Relaxed structures from a DFT study of these cases:
- solid Ba(C13H22N)2 (C13H22N has SMILES Cc1c(C)c(CCN(C)C)[c-](C)c1C); molecular crystal, 6 formula units per primitive cell
- gaseous Ba(C13H22N)2 (C13H22N has SMILES Cc1c(C)c(CCN(C)C)[c-](C)c1C); 6 formula units per primitive cell

They can include metastable forms, forms that only their symmetry keeps from distorting, and reference structures, such as a clean host or a free molecule. Many lattices were held, and may come from another functional.

The crystal (Ba(C13H22N)2), relaxed in rev-vdW-DF2 with the lattice free:
{"group": "R-3c", "cell": {"a": 16.931, "c": 46.686}, "sites": [["Ba", "18e", 0, 0.3556, 0.75], ["C", "36f", 0.0012, 0.3893, 0.6688], ["C", "36f", 0.006, 0.1436, 0.0333], ["C", "36f", 0.0234, 0.3017, 0.4776], ["C", "36f", 0.0295, 0.1391, 0.1178], ["C", "36f", 0.0295, 0.2385, 0.1542], ["C", "36f", 0.0306, 0.2745, 0.6975], ["C", "36f", 0.0413, 0.4981, 0.113], ["C", "36f", 0.045, 0.2398, 0.4637], ["C", "36f", 0.0488, 0.5017, 0.2915], ["C", "36f", 0.0515, 0.2397, 0.8126], ["C", "36f", 0.0527, 0.4845, 0.3835], ["C", "36f", 0.0757, 0.492, 0.5956], ["C", "36f", 0.0972, 0.2036, 0.2295], ["H", "36f", 0.0089, 0.3627, 0.852], ["H", "36f", 0.024, 0.4987, 0.2039], ["H", "36f", 0.0357, 0.2051, 0.2223], ["H", "36f", 0.0386, 0.2834, 0.9372], ["H", "36f", 0.039, 0.4625, 0.6634], ["H", "36f", 0.039, 0.1691, 0.8128], ["H", "36f", 0.0403, 0.1094, 0.466], ["H", "36f", 0.0424, 0.1825, 0.9292], ["H", "36f", 0.0432, 0.1591, 0.0128], ["H", "36f", 0.0454, 0.2416, 0.3471], ["H", "36f", 0.0455, 0.1488, 0.3827], ["H", "36f", 0.0485, 0.1364, 0.7236], ["H", "36f", 0.0507, 0.1041, 0.1336], ["H", "36f", 0.0531, 0.2057, 0.1701], ["H", "36f", 0.0536, 0.5005, 0.4659], ["H", "36f", 0.0543, 0.4839, 0.5728], ["H", "36f", 0.0546, 0.1338, 0.0965], ["H", "36f", 0.0556, 0.4782, 0.2701], ["H", "36f", 0.0576, 0.1592, 0.0503], ["H", "36f", 0.0642, 0.2582, 0.641], ["H", "36f", 0.0668, 0.471, 0.5013], ["H", "36f", 0.0962, 0.2057, 0.2532], ["N", "36f", 0.0648, 0.2349, 0.1255]]}

A free molecule (1 Ba, 26 C, 44 H and 2 N atoms), relaxed in rev-vdW-DF2:
73
pbc="F F F"
H 0.958 4.67 1.043
H -0.415 3.608 1.384
H -0.102 4.137 -0.279
H 0.554 2.132 3.207
H 2.071 3.033 3.259
H 2.076 1.285 3.559
H -3.455 2.801 -2.008
H -1.699 2.716 -2.201
H -2.391 3.319 -0.685
H -3.208 0.37 -3.699
H -2.154 -1.052 -3.589
H -1.462 0.584 -3.558
H 1.169 3.776 -2.099
H 0.721 2.187 -2.732
H 2.407 2.725 -2.809
H 3.829 0.251 2.628
H 4.537 -0.288 1.1
H 3.113 -1.11 1.756
H -3.76 1.321 2.286
H -3.335 2.704 1.262
H -2.083 1.887 2.206
H -3.018 -2.677 -2.314
H -1.704 -3.104 -1.212
H -3.383 -3.163 -0.655
H 4.201 -0.354 -1.075
H 4.082 1.002 -2.183
H -3.241 -2.516 1.446
H -4.035 -1.145 2.201
H 1.513 -2.66 -3.725
H 0.335 -1.318 -3.567
H 0.155 -2.782 -2.562
H 3.122 -3.051 -1.82
H 1.671 -3.211 -0.786
H 2.948 -2.035 -0.355
H 1.328 -1.654 3.135
H 0.077 -2.099 4.34
H 0.239 -0.399 3.789
H -0.835 -3.79 2.703
H 0.502 -3.29 1.626
H -1.186 -3.237 1.036
H 2.023 0.197 -3.173
H 3.307 -1.033 -3.276
H -1.982 -0.32 3.189
H -2.29 -2.008 3.669
C 0.386 3.808 0.651
C 1.626 2.073 2.937
C -2.516 2.563 -1.473
C -2.307 -0.034 -3.2
C 1.508 2.731 -2.169
C 3.58 -0.112 1.618
C -2.993 1.712 1.595
C -2.681 -2.578 -1.271
C 3.471 0.312 -1.567
C -3.088 -1.457 1.715
C 0.884 -2.089 -3.009
C 2.398 -2.488 -1.191
C 0.298 -1.449 3.465
C -0.54 -3.07 1.908
C 2.632 -0.495 -2.569
C -2.013 -1.354 2.808
C 1.269 2.613 0.429
C 1.839 1.823 1.471
C -2.533 1.168 -0.917
C -2.442 -0.018 -1.704
C 1.799 2.157 -0.81
C 2.724 0.879 0.878
C -2.783 0.786 0.43
C -2.638 -1.136 -0.845
C 2.689 1.076 -0.536
C -2.835 -0.639 0.479
N 1.691 -1.46 -1.958
N -0.641 -1.681 2.364
Ba 0.018 -0.055 0.007

A free molecule (1 Ba, 26 C, 44 H and 2 N atoms), relaxed in rev-vdW-DF2:
73
pbc="F F F"
H -3.283 0.552 2.516
H -4.601 -0.272 1.658
H -3.675 0.997 0.845
H -4.611 -1.33 -1.122
H -3.319 -1.49 -2.326
H -3.603 0.065 -1.514
H -0.726 3.504 3.295
H -0.857 1.741 3.342
H -2.018 2.686 2.393
H 2.217 2.822 3.409
H 3.097 1.524 2.589
H 1.57 1.178 3.434
H -2.199 -0.951 3.802
H -0.475 -0.745 3.463
H -1.128 -2.362 3.773
H -2.278 -3.514 -2.122
H -1.021 -4.358 -1.211
H -0.603 -2.955 -2.208
H -2.35 3.717 0.445
H -2.324 2.492 -0.83
H -1.642 4.1 -1.133
H 3.494 1.84 -1.157
H 3.815 3.246 -0.138
H 3.881 1.623 0.559
H 0.167 -4.322 0.61
H -0.306 -4.119 2.287
H 1.974 2.948 -2.439
H 0.65 4.093 -2.34
H 2.957 -0.844 2.094
H 3.632 -0.805 0.442
H 3.958 -2.211 1.506
H 2.971 -3.717 -0.269
H 2.772 -2.228 -1.241
H 1.364 -3.284 -0.934
H -1.821 0.349 -3.43
H -0.727 -1.055 -3.559
H -0.652 0.249 -4.787
H 1.815 0.558 -4.242
H 1.586 -0.819 -3.122
H 2.262 0.724 -2.516
H 1.234 -2.276 2.641
H 2.087 -3.726 2.056
H -1.029 2.42 -2.835
H 0.221 2.459 -4.101
C -3.582 0.143 1.54
C -3.573 -1.031 -1.358
C -0.957 2.616 2.676
C 2.087 1.914 2.79
C -1.348 -1.404 3.271
C -1.373 -3.358 -1.515
C -1.73 3.309 -0.368
C 3.322 2.256 -0.148
C 0.016 -3.556 1.388
C 0.921 3.04 -2.121
C 3.194 -1.457 1.213
C 2.282 -2.873 -0.495
C -0.805 0.033 -3.707
C 1.529 0.279 -3.204
C 1.368 -2.926 1.76
C 0.029 2.189 -3.036
C -2.615 -0.894 1.045
C -2.614 -1.434 -0.275
C -0.058 2.528 1.476
C 1.329 2.203 1.526
C -1.655 -1.608 1.814
C -1.655 -2.485 -0.324
C -0.381 2.879 0.135
C 1.867 2.349 0.216
C -1.051 -2.585 0.966
C 0.805 2.757 -0.648
N 1.973 -2.088 0.703
N 0.176 0.727 -2.867
Ba 0.022 -0.027 -0.037
